Relaxed structures: Pm-3m NdHg(100) on Ima2 Ca2Al2O5(110)

6 cells of NdHg(100) on 2 of Ca2Al2O5(110), with [01-2] along [1-1-1]; the film is strained by −3.0% and −4.8% in the plane and +7.2% along its normal. The learned potential PET-MAD placed the film on the substrate, for up to three pairs of terminations. DFT then relaxed up to 6 Å on each side of the interface, with the rest of the substrate held and the rest of the film rigid, and the same atoms of each slab alone.

The interface (32 Al, 32 Ca, 24 Hg, 24 Nd and 80 O atoms), relaxed in r2SCAN+rVV10:
192
Lattice="-2.6071 7.6774 0 -10.4283 0 0 0 0 50.4" pbc="T T F"
O -10.393 2.185 7.192
O -5.082 2.27 7.292
Ca -7.088 1.222 7.458
Ca -3.099 1.309 7.576
Al -10.337 0.573 7.702
O -11.585 7.491 8.308
O -3.831 7.471 8.402
O -9.04 7.233 8.517
Al -10.734 3.255 8.586
Al -5.371 3.307 8.647
O -10.54 4.955 8.619
O -6.425 7.331 8.632
O -4.974 4.983 8.694
Ca -7.726 5.465 8.824
O -2.059 3.001 8.89
O -7.153 3.1 8.911
Ca -2.574 5.311 8.977
Al -10.364 6.591 9.524
Al -5.143 6.596 9.6
O -9.811 2.605 9.974
O -4.553 2.6 10.091
Ca -5.238 0.393 10.301
Al -8.034 2.541 10.365
Ca -10.419 0.449 10.538
Al -2.801 2.521 10.46
O -7.707 0.859 10.647
O -2.332 0.898 10.792
O -9.091 5.987 10.822
O -6.446 6.002 10.847
O -11.701 6.123 10.763
O -3.833 6.101 10.831
O -2.48 3.79 11.619
O -7.753 3.698 11.656
Ca -10.394 4.21 11.661
Ca -5.186 4.202 11.686
Al -7.775 5.643 12.101
Al -2.547 5.69 12.136
Ca -10.372 7.187 12.514
O -5.098 0 12.565
Ca -5.245 7.177 12.561
O -12.864 7.638 12.646
O -11.688 5.337 13.446
O -9.081 5.346 13.421
O -6.474 5.337 13.446
O -3.867 5.346 13.421
O -10.302 2.938 13.656
O -5.088 2.938 13.656
Al -10.634 1.226 13.758
Al -5.42 1.226 13.758
Ca -7.805 3.332 13.982
Ca -2.591 3.332 13.982
O -7.176 1.109 14.068
O -1.962 1.109 14.068
Al -10.378 4.732 14.644
Al -5.164 4.732 14.644
O -9.783 0.677 15.22
O -4.569 0.677 15.22
Ca -7.805 6.133 15.306
Ca -2.591 6.133 15.306
Al -8.027 0.561 15.53
Al -2.813 0.561 15.53
O -10.302 6.526 15.633
O -5.088 6.526 15.633
O -11.688 4.127 15.843
O -6.474 4.127 15.843
O -9.081 4.118 15.867
O -3.867 4.118 15.867
O -7.695 1.784 16.733
O -2.481 1.784 16.733
Ca -10.412 2.295 16.746
Ca -5.198 2.295 16.746
Al -7.771 3.786 17.168
Al -2.557 3.786 17.168
Ca -10.412 5.276 17.59
Ca -5.198 5.276 17.59
O -7.695 5.787 17.603
O -2.481 5.787 17.603
O -6.474 3.445 18.493
O -1.26 3.445 18.493
O -9.081 3.454 18.469
O -3.867 3.454 18.469
O -10.302 1.045 18.704
O -5.088 1.045 18.704
Al -8.027 7.01 18.806
Al -2.813 7.01 18.806
Ca -7.805 1.439 19.03
Ca -2.591 1.439 19.03
O -9.783 6.894 19.116
O -4.569 6.894 19.116
Al -10.378 2.839 19.692
Al -5.164 2.839 19.692
O -12.39 6.462 20.268
O -7.176 6.462 20.268
Ca -7.805 4.24 20.354
Ca -2.591 4.24 20.354
Al -10.634 6.346 20.578
Al -5.42 6.346 20.578
O -10.302 4.633 20.68
O -5.088 4.633 20.68
O -9.081 2.225 20.915
O -6.474 2.234 20.891
O -3.867 2.225 20.915
O -1.26 2.234 20.891
Ca -10.409 0.426 21.782
Ca -5.195 0.42 21.784
O -10.291 7.544 21.81
O -5.104 7.543 21.803
Al -7.769 1.886 22.193
Al -2.553 1.885 22.194
Ca -5.175 3.417 22.637
O -2.467 3.911 22.592
Ca -10.42 3.444 22.742
O -7.689 3.932 22.65
O -1.278 1.519 23.485
O -9.079 1.589 23.48
O -6.472 1.615 23.526
O -3.848 1.575 23.523
Al -2.743 5.128 23.794
Al -7.912 5.167 23.841
O -7.743 6.897 23.766
O -2.405 6.856 23.808
Ca -10.405 7.227 24.104
Ca -5.234 7.236 24.107
O -4.464 5.035 24.197
O -9.552 4.979 24.495
Al -10.416 1.038 24.696
Al -5.162 1.043 24.741
O -1.842 4.568 25.181
O -6.884 4.712 25.245
Ca -7.878 2.565 25.268
Ca -2.538 2.339 25.415
O -10.477 2.693 25.516
O -4.967 2.665 25.701
Al -5.2 4.377 25.685
O -6.534 0.559 25.924
Al -10.623 4.41 25.926
O -3.993 0.238 26.035
O -1.27 0.371 25.964
O -9.138 0.609 25.971
Ca -2.466 6.315 26.439
Ca -8.15 6.174 26.459
O -10.536 6.126 26.679
O -4.394 5.125 27.047
Al -7.846 0.271 27.141
Nd -10.458 1.853 27.8
Nd -5.245 7.185 27.839
Nd -5.286 1.575 27.921
Nd -3.12 4.011 28.862
Nd -10.459 5.531 29.004
Nd -7.833 3.53 29.27
Hg -7.64 6.574 29.854
Hg -2.738 6.839 29.887
Hg -7.875 0.705 30.417
Hg -2.572 1.175 30.49
Hg -10.632 3.18 30.826
Hg -5.249 3.376 30.813
Nd -5.282 6.096 32.236
Nd -5.294 0.797 32.416
Nd -10.411 0.721 32.576
Nd -10.426 6.002 32.584
Nd -7.877 3.452 32.698
Nd -2.669 3.517 32.712
Hg -7.861 0.878 34.555
Hg -2.647 0.878 34.555
Hg -10.468 3.437 34.555
Hg -5.254 3.437 34.555
Hg -7.861 5.997 34.555
Hg -2.647 5.997 34.555
Nd -10.468 0.878 36.592
Nd -5.254 0.878 36.592
Nd -7.861 3.437 36.592
Nd -2.647 3.437 36.592
Nd -10.468 5.997 36.592
Nd -5.254 5.997 36.592
Hg -7.856 0.879 38.739
Hg -2.641 0.879 38.739
Hg -10.463 3.438 38.739
Hg -5.248 3.438 38.739
Hg -7.856 5.998 38.739
Hg -2.641 5.998 38.739
Nd -10.465 0.872 40.837
Nd -5.251 0.872 40.837
Nd -7.858 3.431 40.837
Nd -2.644 3.431 40.837
Nd -10.465 5.99 40.837
Nd -5.251 5.99 40.837
Hg -7.859 0.871 42.794
Hg -2.645 0.871 42.794
Hg -10.467 3.43 42.794
Hg -5.252 3.43 42.794
Hg -7.859 5.989 42.794
Hg -2.645 5.989 42.794

The strained slab of Pm-3m NdHg(100) alone (24 Hg and 24 Nd atoms), relaxed in r2SCAN+rVV10:
48
Lattice="-2.6071 7.6774 0 -10.4283 0 0 0 0 28" pbc="T T F"
Nd -10.685 1.079 7.17
Nd -5.471 1.079 7.17
Nd -8.078 3.638 7.17
Nd -2.864 3.638 7.17
Nd -10.685 6.197 7.17
Nd -5.471 6.197 7.17
Hg -8.08 1.081 8.999
Hg -2.866 1.081 8.999
Hg -10.687 3.64 8.999
Hg -5.473 3.64 8.999
Hg -8.08 6.199 8.999
Hg -2.866 6.199 8.999
Nd -10.689 1.084 11.083
Nd -5.475 1.084 11.083
Nd -8.082 3.643 11.083
Nd -2.868 3.643 11.083
Nd -10.689 6.202 11.083
Nd -5.475 6.202 11.083
Hg -8.082 1.085 13.076
Hg -2.868 1.085 13.076
Hg -10.689 3.645 13.076
Hg -5.475 3.645 13.076
Hg -8.082 6.204 13.076
Hg -2.868 6.204 13.076
Nd -10.689 1.085 15.113
Nd -5.475 1.085 15.113
Nd -8.082 3.645 15.113
Nd -2.868 3.645 15.113
Nd -10.689 6.204 15.113
Nd -5.475 6.204 15.113
Hg -8.077 1.087 17.26
Hg -2.862 1.087 17.26
Hg -10.684 3.646 17.26
Hg -5.47 3.646 17.26
Hg -8.077 6.205 17.26
Hg -2.862 6.205 17.26
Nd -10.686 1.079 19.359
Nd -5.472 1.079 19.359
Nd -8.079 3.638 19.359
Nd -2.865 3.638 19.359
Nd -10.686 6.197 19.359
Nd -5.472 6.197 19.359
Hg -8.081 1.078 21.315
Hg -2.866 1.078 21.315
Hg -10.688 3.637 21.315
Hg -5.473 3.637 21.315
Hg -8.081 6.196 21.315
Hg -2.866 6.196 21.315

The interface (32 Al, 32 Ca, 24 Hg, 24 Nd and 80 O atoms), relaxed in r2SCAN+rVV10:
192
Lattice="-2.6071 7.6774 0 -10.4283 0 0 0 0 50.4" pbc="T T F"
O -10.393 2.185 7.003
O -5.082 2.27 7.104
Ca -7.088 1.222 7.27
Ca -3.099 1.309 7.388
Al -10.337 0.573 7.514
O -11.585 7.491 8.12
O -3.831 7.471 8.213
O -9.04 7.233 8.329
Al -10.734 3.255 8.398
O -10.54 4.955 8.431
O -6.425 7.331 8.444
Al -5.371 3.307 8.459
O -4.974 4.983 8.506
Ca -7.726 5.465 8.636
O -2.059 3.001 8.702
O -7.153 3.1 8.723
Ca -2.574 5.311 8.789
Al -10.364 6.591 9.336
Al -5.143 6.596 9.412
O -9.811 2.605 9.786
O -4.553 2.6 9.903
Ca -5.238 0.393 10.113
Al -8.034 2.541 10.177
Al -2.801 2.521 10.272
Ca -10.419 0.449 10.35
O -7.707 0.859 10.459
O -2.332 0.898 10.604
O -9.091 5.987 10.633
O -11.701 6.123 10.575
O -3.833 6.101 10.643
O -6.446 6.002 10.659
O -2.48 3.79 11.431
O -7.753 3.698 11.468
Ca -10.394 4.21 11.473
Ca -5.186 4.202 11.498
Al -7.775 5.643 11.913
Al -2.547 5.69 11.948
Ca -10.372 7.187 12.326
O -5.098 0 12.377
Ca -5.245 7.177 12.373
O -12.864 7.638 12.458
O -9.081 5.346 13.233
O -3.867 5.346 13.233
O -11.688 5.337 13.257
O -6.474 5.337 13.257
O -10.302 2.938 13.468
O -5.088 2.938 13.468
Al -10.634 1.226 13.57
Al -5.42 1.226 13.57
Ca -7.805 3.332 13.794
Ca -2.591 3.332 13.794
O -7.176 1.109 13.88
O -1.962 1.109 13.88
Al -10.378 4.732 14.456
Al -5.164 4.732 14.456
O -9.783 0.677 15.032
O -4.569 0.677 15.032
Ca -7.805 6.133 15.118
Ca -2.591 6.133 15.118
Al -8.027 0.561 15.342
Al -2.813 0.561 15.342
O -10.302 6.526 15.444
O -5.088 6.526 15.444
O -11.688 4.127 15.655
O -9.081 4.118 15.679
O -6.474 4.127 15.655
O -3.867 4.118 15.679
O -7.695 1.784 16.545
O -2.481 1.784 16.545
Ca -10.412 2.295 16.558
Ca -5.198 2.295 16.558
Al -7.771 3.786 16.98
Al -2.557 3.786 16.98
Ca -10.412 5.276 17.402
Ca -5.198 5.276 17.402
O -7.695 5.787 17.415
O -2.481 5.787 17.415
O -6.474 3.445 18.305
O -1.26 3.445 18.305
O -9.081 3.454 18.281
O -3.867 3.454 18.281
O -10.302 1.045 18.516
O -5.088 1.045 18.516
Al -8.027 7.01 18.618
Al -2.813 7.01 18.618
Ca -7.805 1.439 18.842
Ca -2.591 1.439 18.842
O -9.783 6.894 18.928
O -4.569 6.894 18.928
Al -10.378 2.839 19.504
Al -5.164 2.839 19.504
O -12.39 6.462 20.08
O -7.176 6.462 20.08
Ca -7.805 4.24 20.166
Ca -2.591 4.24 20.166
Al -10.634 6.346 20.39
Al -5.42 6.346 20.39
O -10.302 4.633 20.492
O -5.088 4.633 20.492
O -9.081 2.225 20.727
O -6.474 2.234 20.703
O -3.867 2.225 20.727
O -1.26 2.234 20.703
Ca -10.434 0.375 21.634
Ca -5.188 0.398 21.623
O -10.294 7.588 21.56
O -5.088 7.561 21.598
Al -7.769 1.899 22.024
Al -2.56 1.906 22.046
Ca -10.418 3.346 22.415
O -7.704 3.861 22.441
Ca -5.179 3.381 22.453
O -2.523 3.848 22.473
O -3.874 1.548 23.332
O -1.249 1.577 23.348
O -9.071 1.53 23.36
O -6.49 1.537 23.363
O -2.431 6.706 23.481
Al -8.079 5.061 23.636
O -7.763 6.768 23.55
Al -2.777 5.03 23.718
Ca -10.464 7.166 23.746
O -9.843 4.948 23.936
Ca -5.192 7.22 23.879
O -4.526 4.987 24.156
Al -5.18 0.974 24.592
Al -10.394 1.06 24.637
O -7.2 4.494 25.094
Ca -7.819 2.27 25.239
O -1.962 4.513 25.245
Ca -2.646 2.177 25.362
Al -10.615 4.356 25.438
O -5.151 2.596 25.52
O -10.185 2.688 25.548
Al -5.47 4.267 25.46
O -1.292 0.364 25.638
O -3.893 0.236 25.683
O -6.531 0.291 25.75
O -9.117 0.135 25.751
Ca -7.663 6.265 26.433
Ca -3.008 6.313 26.473
O -10.021 5.552 26.585
Al -10.406 7.282 26.736
O -5.235 5.186 26.938
Hg -2.886 0.199 28.051
Hg -5.757 1.33 28.372
Hg -8.815 4.055 28.62
Hg -10.809 1.708 28.732
Hg -2.539 3.952 28.755
Nd -5.594 4.469 28.975
Hg -11.114 6.442 29.144
Nd -8.083 1.578 30.337
Nd -3.342 6.725 30.615
Nd -3.458 1.544 30.692
Nd -8.288 6.458 30.724
Nd -10.99 3.908 31.088
Hg -8.149 3.895 32.506
Hg -3.459 4.134 32.461
Hg -5.768 6.311 32.5
Hg -11.106 6.705 32.53
Hg -5.907 1.502 32.609
Hg -0.494 1.309 32.68
Nd -8.421 1.408 34.599
Nd -3.207 1.408 34.599
Nd -11.028 3.967 34.599
Nd -5.814 3.967 34.599
Nd -8.421 6.526 34.599
Nd -3.207 6.526 34.599
Hg -5.814 1.408 36.636
Hg -0.6 1.408 36.636
Hg -8.421 3.967 36.636
Hg -3.207 3.967 36.636
Hg -11.028 6.526 36.636
Hg -5.814 6.526 36.636
Nd -8.42 1.404 38.802
Nd -3.206 1.404 38.802
Nd -11.027 3.963 38.802
Nd -5.813 3.963 38.802
Nd -8.42 6.522 38.802
Nd -3.206 6.522 38.802
Hg -5.809 1.4 41.001
Hg -0.595 1.4 41.001
Hg -8.416 3.959 41.001
Hg -3.202 3.959 41.001
Hg -11.024 6.518 41.001
Hg -5.809 6.518 41.001
Nd -8.417 1.394 43.021
Nd -3.203 1.394 43.021
Nd -11.024 3.953 43.021
Nd -5.81 3.953 43.021
Nd -8.417 6.512 43.021
Nd -3.203 6.512 43.021

The strained slab of Pm-3m NdHg(100) alone (24 Hg and 24 Nd atoms), relaxed in r2SCAN+rVV10:
48
Lattice="-2.6071 7.6774 0 -10.4283 0 0 0 0 28" pbc="T T F"
Hg -5.779 1.127 6.966
Hg -0.843 1.406 6.969
Hg -3.172 3.686 6.968
Hg -8.666 3.965 6.965
Hg -11 6.243 6.966
Hg -6.053 6.53 6.966
Nd -8.525 1.265 8.674
Nd -5.92 3.828 8.671
Nd -3.313 6.385 8.68
Nd -3.313 1.269 9.084
Nd -11.131 3.825 9.083
Nd -8.526 6.385 9.081
Hg -0.581 1.156 10.849
Hg -6.044 1.38 10.847
Hg -8.402 3.714 10.846
Hg -3.437 3.938 10.849
Hg -5.798 6.273 10.848
Hg -11.255 6.498 10.849
Nd -8.527 1.268 12.9
Nd -3.313 1.268 12.9
Nd -11.134 3.827 12.9
Nd -5.92 3.827 12.9
Nd -8.527 6.386 12.9
Nd -3.313 6.386 12.9
Hg -5.92 1.268 14.937
Hg -0.706 1.268 14.937
Hg -8.527 3.827 14.937
Hg -3.313 3.827 14.937
Hg -11.134 6.386 14.937
Hg -5.92 6.386 14.937
Nd -8.525 1.264 17.104
Nd -3.311 1.264 17.104
Nd -11.132 3.823 17.104
Nd -5.918 3.823 17.104
Nd -8.525 6.382 17.104
Nd -3.311 6.382 17.104
Hg -5.915 1.26 19.303
Hg -0.701 1.26 19.303
Hg -8.522 3.819 19.303
Hg -3.308 3.819 19.303
Hg -11.129 6.378 19.303
Hg -5.915 6.378 19.303
Nd -8.522 1.254 21.323
Nd -3.308 1.254 21.323
Nd -11.129 3.813 21.323
Nd -5.915 3.813 21.323
Nd -8.522 6.372 21.323
Nd -3.308 6.372 21.323
